Relaxed crystal structures

Sr4PbSn (P21/m), relaxed in r2SCAN+rVV10:
{"group": "P2_1/m", "cell": {"a": 8.391, "b": 5.384, "c": 10.08, "beta": 90.13}, "sites": [["Sr", "2e", 0.0214, 0.25, 0.1832], ["Sr", "2e", 0.5188, 0.25, 0.3197], ["Sr", "2e", 0.1565, 0.25, 0.5746], ["Sr", "2e", 0.6571, 0.25, 0.925], ["Pb", "2e", 0.2504, 0.25, 0.8948], ["Sn", "2e", 0.7517, 0.25, 0.605]]}

BaSrPb (P21/m), relaxed in r2SCAN+rVV10:
{"group": "P2_1/m", "cell": {"a": 8.615, "b": 5.567, "c": 10.317, "beta": 90.52}, "sites": [["Ba", "2e", 0.0216, 0.25, 0.1851], ["Sr", "2e", 0.5134, 0.25, 0.3182], ["Ba", "2e", 0.1664, 0.25, 0.5814], ["Sr", "2e", 0.6478, 0.25, 0.9244], ["Pb", "2e", 0.2568, 0.25, 0.9058], ["Pb", "2e", 0.7412, 0.25, 0.6069]]}

BaSrPb (Pmc21), relaxed in r2SCAN+rVV10:
{"group": "Pmc2_1", "cell": {"a": 5.553, "b": 10.413, "c": 8.521}, "sites": [["Ba", "2a", 0, 0.927, 0.02], ["Sr", "2a", 0, 0.3296, 0.1587], ["Pb", "2a", 0, 0.6384, 0.2554], ["Sr", "2b", 0.5, 0.5621, 0.9803], ["Ba", "2b", 0.5, 0.1727, 0.8405], ["Pb", "2b", 0.5, 0.8423, 0.7568]]}
